Relaxed structures: PbO2

In PbO2, one Pb atom in 8 was replaced by Ga, In or Sb. All runs used one cell of 24 atoms, in which the atoms and the lattice relaxed.

PbO2 (Pa-3), relaxed in N12 (VASP):
{"group": "Pa-3", "cell": {"a": 5.366}, "sites": [["O", "8c", 0.1636, 0.6636, 0.8364], ["Pb", "4a", 0, 0, 0]]}

PbO2 (Pa-3), relaxed in r2SCAN+rVV10 (our DFT code):
{"group": "Pa-3", "cell": {"a": 5.349}, "sites": [["O", "8c", 0.1624, 0.6624, 0.8376], ["Pb", "4a", 0, 0, 0]]}

PbO2 (Pa-3), relaxed in HISS (our DFT code):
{"group": "Pa-3", "cell": {"a": 5.267}, "sites": [["O", "8c", 0.1617, 0.6617, 0.8383], ["Pb", "4a", 0, 0, 0]]}

Ga substituting for Pb in PbO2 (Pa-3), 1 in 8, spin-polarized, relaxed in r2SCAN (our DFT code):
{"group": "R-3", "cell": {"a": 7.483, "c": 18.496}, "sites": [["Ga", "3a", 0, 0, 0], ["O", "6c", 0, 0, 0.1766], ["O", "6c", 0, 0, 0.3314], ["O", "18f", 0.0467, 0.7893, 0.9458], ["O", "18f", 0.0566, 0.7802, 0.4438], ["Pb", "3b", 0, 0, 0.5], ["Pb", "9d", 0, 0.5, 0.5], ["Pb", "9e", 0, 0.5, 0]]}

Ga substituting for Pb in PbO2 (Pa-3), 1 in 8, spin-polarized, relaxed in PBEsol (our DFT code):
{"group": "R-3", "cell": {"a": 7.498, "c": 18.516}, "sites": [["Ga", "3a", 0, 0, 0], ["O", "6c", 0, 0, 0.1773], ["O", "6c", 0, 0, 0.3321], ["O", "18f", 0.0471, 0.2575, 0.946], ["O", "18f", 0.0562, 0.4474, 0.1107], ["Pb", "3b", 0, 0, 0.5], ["Pb", "9d", 0, 0.5, 0.5], ["Pb", "9e", 0, 0.5, 0]]}

Ga substituting for Pb in PbO2 (Pa-3), 1 in 8, spin-polarized, relaxed in N12 (VASP):
{"group": "R-3", "cell": {"a": 7.48, "c": 18.482}, "sites": [["Ga", "3a", 0, 0, 0], ["O", "6c", 0, 0, 0.1764], ["O", "6c", 0, 0, 0.3316], ["O", "18f", 0.0468, 0.2572, 0.9461], ["O", "18f", 0.0561, 0.4476, 0.1107], ["Pb", "3b", 0, 0, 0.5], ["Pb", "9d", 0, 0.5, 0.5], ["Pb", "9e", 0, 0.5, 0]]}

Ga substituting for Pb in PbO2 (Pa-3), 1 in 8, spin-polarized, relaxed in r2SCAN+rVV10 (our DFT code):
{"group": "R-3", "cell": {"a": 7.458, "c": 18.434}, "sites": [["Ga", "3a", 0, 0, 0], ["O", "6c", 0, 0, 0.1771], ["O", "6c", 0, 0, 0.3313], ["O", "18f", 0.0458, 0.257, 0.9457], ["O", "18f", 0.0556, 0.276, 0.4437], ["Pb", "3b", 0, 0, 0.5], ["Pb", "9d", 0, 0.5, 0.5], ["Pb", "9e", 0, 0.5, 0]]}

Ga substituting for Pb in PbO2 (Pa-3), 1 in 8, spin-polarized, relaxed in HSE06 (our DFT code):
{"group": "R-3", "cell": {"a": 7.439, "c": 18.402}, "sites": [["Ga", "3a", 0, 0, 0], ["O", "6c", 0, 0, 0.1756], ["O", "6c", 0, 0, 0.3305], ["O", "18f", 0.0461, 0.2581, 0.9459], ["O", "18f", 0.0547, 0.2757, 0.4435], ["Pb", "3b", 0, 0, 0.5], ["Pb", "9d", 0, 0.5, 0.5], ["Pb", "9e", 0, 0.5, 0]]}

Ga substituting for Pb in PbO2 (Pa-3), 1 in 8, spin-polarized, relaxed in LDA (CP2K) (doubtful: the pseudopotential, basis or grid may have caused an error):
{"group": "R-3", "cell": {"a": 7.356, "c": 18.156}, "sites": [["Ga", "3a", 0, 0, 0], ["O", "6c", 0, 0, 0.1775], ["O", "6c", 0, 0, 0.3301], ["O", "18f", 0.0428, 0.784, 0.9452], ["O", "18f", 0.0486, 0.7757, 0.4432], ["Pb", "3b", 0, 0, 0.5], ["Pb", "9d", 0, 0.5, 0.5], ["Pb", "9e", 0, 0.5, 0]]}

In substituting for Pb in PbO2 (Pa-3), 1 in 8, spin-polarized, relaxed in r2SCAN (our DFT code):
{"group": "R-3", "cell": {"a": 7.586, "c": 18.496}, "sites": [["In", "3a", 0, 0, 0], ["O", "6c", 0, 0, 0.17], ["O", "6c", 0, 0, 0.3318], ["O", "18f", 0.0448, 0.2721, 0.4436], ["O", "18f", 0.0516, 0.2761, 0.9441], ["Pb", "3b", 0, 0, 0.5], ["Pb", "9d", 0, 0.5, 0.5], ["Pb", "9e", 0, 0.5, 0]]}

In substituting for Pb in PbO2 (Pa-3), 1 in 8, spin-polarized, relaxed in PBEsol (our DFT code):
{"group": "R-3", "cell": {"a": 7.599, "c": 18.52}, "sites": [["In", "3a", 0, 0, 0], ["O", "6c", 0, 0, 0.1703], ["O", "6c", 0, 0, 0.3321], ["O", "18f", 0.0448, 0.2721, 0.4436], ["O", "18f", 0.0522, 0.2759, 0.9442], ["Pb", "3b", 0, 0, 0.5], ["Pb", "9d", 0, 0.5, 0.5], ["Pb", "9e", 0, 0.5, 0]]}

In substituting for Pb in PbO2 (Pa-3), 1 in 8, spin-polarized, relaxed in N12 (VASP):
{"group": "R-3", "cell": {"a": 7.58, "c": 18.495}, "sites": [["In", "3a", 0, 0, 0], ["O", "6c", 0, 0, 0.1703], ["O", "6c", 0, 0, 0.3321], ["O", "18f", 0.0453, 0.2723, 0.4436], ["O", "18f", 0.0523, 0.2757, 0.9443], ["Pb", "3b", 0, 0, 0.5], ["Pb", "9d", 0, 0.5, 0.5], ["Pb", "9e", 0, 0.5, 0]]}

In substituting for Pb in PbO2 (Pa-3), 1 in 8, spin-polarized, relaxed in r2SCAN+rVV10 (our DFT code):
{"group": "R-3", "cell": {"a": 7.56, "c": 18.437}, "sites": [["In", "3a", 0, 0, 0], ["O", "6c", 0, 0, 0.1703], ["O", "6c", 0, 0, 0.3315], ["O", "18f", 0.0437, 0.2715, 0.4435], ["O", "18f", 0.0508, 0.2757, 0.944], ["Pb", "3b", 0, 0, 0.5], ["Pb", "9d", 0, 0.5, 0.5], ["Pb", "9e", 0, 0.5, 0]]}

In substituting for Pb in PbO2 (Pa-3), 1 in 8, spin-polarized, relaxed in HISS (our DFT code):
{"group": "R-3", "cell": {"a": 7.467, "c": 18.074}, "sites": [["In", "3a", 0, 0, 0], ["O", "6c", 0, 0, 0.1688], ["O", "6c", 0, 0, 0.3324], ["O", "18f", 0.0437, 0.2716, 0.4437], ["O", "18f", 0.0526, 0.4398, 0.6103], ["Pb", "3b", 0, 0, 0.5], ["Pb", "9d", 0, 0.5, 0.5], ["Pb", "9e", 0, 0.5, 0]]}

In substituting for Pb in PbO2 (Pa-3), 1 in 8, spin-polarized, relaxed in LDA (CP2K) (doubtful):
{"group": "R-3", "cell": {"a": 7.466, "c": 18.128}, "sites": [["In", "3a", 0, 0, 0], ["O", "6c", 0, 0, 0.1708], ["O", "6c", 0, 0, 0.3307], ["O", "18f", 0.0382, 0.269, 0.443], ["O", "18f", 0.0483, 0.2767, 0.9434], ["Pb", "3b", 0, 0, 0.5], ["Pb", "9d", 0, 0.5, 0.5], ["Pb", "9e", 0, 0.5, 0]]}

Sb substituting for Pb in PbO2 (Pa-3), 1 in 8, relaxed in r2SCAN (our DFT code):
{"group": "R-3", "cell": {"a": 7.507, "c": 18.833}, "sites": [["O", "6c", 0, 0, 0.1743], ["O", "6c", 0, 0, 0.3301], ["O", "18f", 0.043, 0.7919, 0.9454], ["O", "18f", 0.0513, 0.5986, 0.1106], ["Pb", "3b", 0, 0, 0.5], ["Pb", "9d", 0, 0.5, 0.5], ["Pb", "9e", 0, 0.5, 0], ["Sb", "3a", 0, 0, 0]]}

Sb substituting for Pb in PbO2 (Pa-3), 1 in 8, relaxed in PBEsol (our DFT code):
{"group": "R-3", "cell": {"a": 7.517, "c": 18.848}, "sites": [["O", "6c", 0, 0, 0.174], ["O", "6c", 0, 0, 0.3309], ["O", "18f", 0.0437, 0.2524, 0.9455], ["O", "18f", 0.0494, 0.4543, 0.1111], ["Pb", "3b", 0, 0, 0.5], ["Pb", "9d", 0, 0.5, 0.5], ["Pb", "9e", 0, 0.5, 0], ["Sb", "3a", 0, 0, 0]]}

Sb substituting for Pb in PbO2 (Pa-3), 1 in 8, relaxed in N12 (VASP):
{"group": "R-3", "cell": {"a": 7.498, "c": 18.803}, "sites": [["O", "6c", 0, 0, 0.174], ["O", "6c", 0, 0, 0.3305], ["O", "18f", 0.0435, 0.2506, 0.9457], ["O", "18f", 0.0504, 0.4537, 0.1109], ["Pb", "3b", 0, 0, 0.5], ["Pb", "9d", 0, 0.5, 0.5], ["Pb", "9e", 0, 0.5, 0], ["Sb", "3a", 0, 0, 0]]}

Sb substituting for Pb in PbO2 (Pa-3), 1 in 8, relaxed in AM05 (Quantum ESPRESSO):
{"group": "R-3", "cell": {"a": 7.53, "c": 18.886}, "sites": [["O", "6c", 0, 0, 0.1735], ["O", "6c", 0, 0, 0.3309], ["O", "18f", 0.0443, 0.2532, 0.9455], ["O", "18f", 0.0496, 0.4541, 0.111], ["Pb", "3b", 0, 0, 0.5], ["Pb", "9d", 0, 0.5, 0.5], ["Pb", "9e", 0, 0.5, 0], ["Sb", "3a", 0, 0, 0]]}

Sb substituting for Pb in PbO2 (Pa-3), 1 in 8, relaxed in r2SCAN+rVV10 (our DFT code):
{"group": "R-3", "cell": {"a": 7.483, "c": 18.769}, "sites": [["O", "6c", 0, 0, 0.1746], ["O", "6c", 0, 0, 0.3299], ["O", "18f", 0.042, 0.2509, 0.9453], ["O", "18f", 0.0515, 0.4522, 0.1106], ["Pb", "3b", 0, 0, 0.5], ["Pb", "9d", 0, 0.5, 0.5], ["Pb", "9e", 0, 0.5, 0], ["Sb", "3a", 0, 0, 0]]}

Sb substituting for Pb in PbO2 (Pa-3), 1 in 8, relaxed in HSE06 (VASP):
{"group": "R-3", "cell": {"a": 7.471, "c": 18.731}, "sites": [["O", "6c", 0, 0, 0.1737], ["O", "6c", 0, 0, 0.3298], ["O", "18f", 0.0429, 0.2519, 0.9454], ["O", "18f", 0.0522, 0.4509, 0.1104], ["Pb", "3b", 0, 0, 0.5], ["Pb", "9d", 0, 0.5, 0.5], ["Pb", "9e", 0, 0.5, 0], ["Sb", "3a", 0, 0, 0]]}

Sb substituting for Pb in PbO2 (Pa-3), 1 in 8, relaxed in LDA (CP2K) (doubtful: the pseudopotential, basis or grid may have caused an error):
{"group": "R-3", "cell": {"a": 7.399, "c": 18.486}, "sites": [["O", "6c", 0, 0, 0.1726], ["O", "6c", 0, 0, 0.3291], ["O", "18f", 0.0412, 0.2567, 0.9448], ["O", "18f", 0.0529, 0.4497, 0.1106], ["Pb", "3b", 0, 0, 0.5], ["Pb", "9d", 0, 0.5, 0.5], ["Pb", "9e", 0, 0.5, 0], ["Sb", "3a", 0, 0, 0]]}
